Relaxed crystal structures

CoReN2 (P-6m2), relaxed in r2SCAN:
{"group": "P-6m2", "cell": {"a": 2.806, "c": 6.293}, "sites": [["Co", "1a", 0, 0, 0], ["Re", "1d", "1/3", "2/3", 0.5], ["N", "2g", 0, 0, 0.3026]]}

CoReN2 (Pmm2), relaxed in r2SCAN:
{"group": "Pmm2", "cell": {"a": 2.816, "b": 6.28, "c": 4.846}, "sites": [["Co", "1a", 0, 0, 0.045], ["Co", "1c", 0.5, 0, 0.4872], ["Re", "1b", 0, 0.5, 0.3576], ["Re", "1d", 0.5, 0.5, 0.8558], ["N", "2g", 0, 0.3025, 0.0236], ["N", "2h", 0.5, 0.3014, 0.5224]]}

PaCo5H2 (Cmmm), relaxed in r2SCAN:
{"group": "Cmmm", "cell": {"a": 8.373, "b": 5.322, "c": 3.944}, "sites": [["Pa", "2a", 0, 0, 0], ["Co", "4g", 0.3609, 0, 0], ["Co", "4f", 0.25, 0.25, 0.5], ["Co", "2c", 0.5, 0, 0.5], ["H", "4e", 0.25, 0.25, 0]]}

ThCo5P3H (Cmcm), relaxed in r2SCAN:
{"group": "Cmcm", "cell": {"a": 3.627, "b": 11.413, "c": 11.449}, "sites": [["Th", "4c", 0, 0.1662, 0.25], ["Co", "4a", 0, 0, 0], ["Co", "8f", 0, 0.4487, 0.1445], ["Co", "8f", 0, 0.2005, 0.5727], ["P", "8f", 0, 0.617, 0.0336], ["P", "4c", 0, 0.8802, 0.25], ["H", "4c", 0, 0.5414, 0.25]]}

CoTcN2 (P-6m2), relaxed in r2SCAN:
{"group": "P-6m2", "cell": {"a": 2.787, "c": 6.183}, "sites": [["Co", "1a", 0, 0, 0], ["Tc", "1d", "1/3", "2/3", 0.5], ["N", "2g", 0, 0, 0.299]]}

CoReN2 (P-6), relaxed in r2SCAN:
{"group": "P-6", "cell": {"a": 7.437, "c": 6.24}, "sites": [["Co", "1a", 0, 0, 0], ["Co", "3j", 0.382, 0.1366, 0], ["Co", "3j", 0.2654, 0.4098, 0], ["Re", "1f", "2/3", "1/3", 0.5], ["Re", "3k", 0.238, 0.1899, 0.5], ["Re", "3k", 0.0956, 0.4772, 0.5], ["N", "2g", 0, 0, 0.3018], ["N", "6l", 0.4292, 0.142, 0.3005], ["N", "6l", 0.284, 0.4271, 0.3009]]}

BaCo3N2 (P-3m1), relaxed in r2SCAN:
{"group": "P-3m1", "cell": {"a": 4.924, "c": 5.09}, "sites": [["Ba", "1a", 0, 0, 0], ["Co", "3f", 0.5, 0, 0.5], ["N", "2d", "1/3", "2/3", 0.2757]]}

KCo4P3 (P4/mmm), relaxed in r2SCAN:
{"group": "P4/mmm", "cell": {"a": 3.616, "c": 9.164}, "sites": [["K", "1a", 0, 0, 0], ["Co", "4i", 0, 0.5, 0.3577], ["P", "1b", 0, 0, 0.5], ["P", "2h", 0.5, 0.5, 0.2277]]}
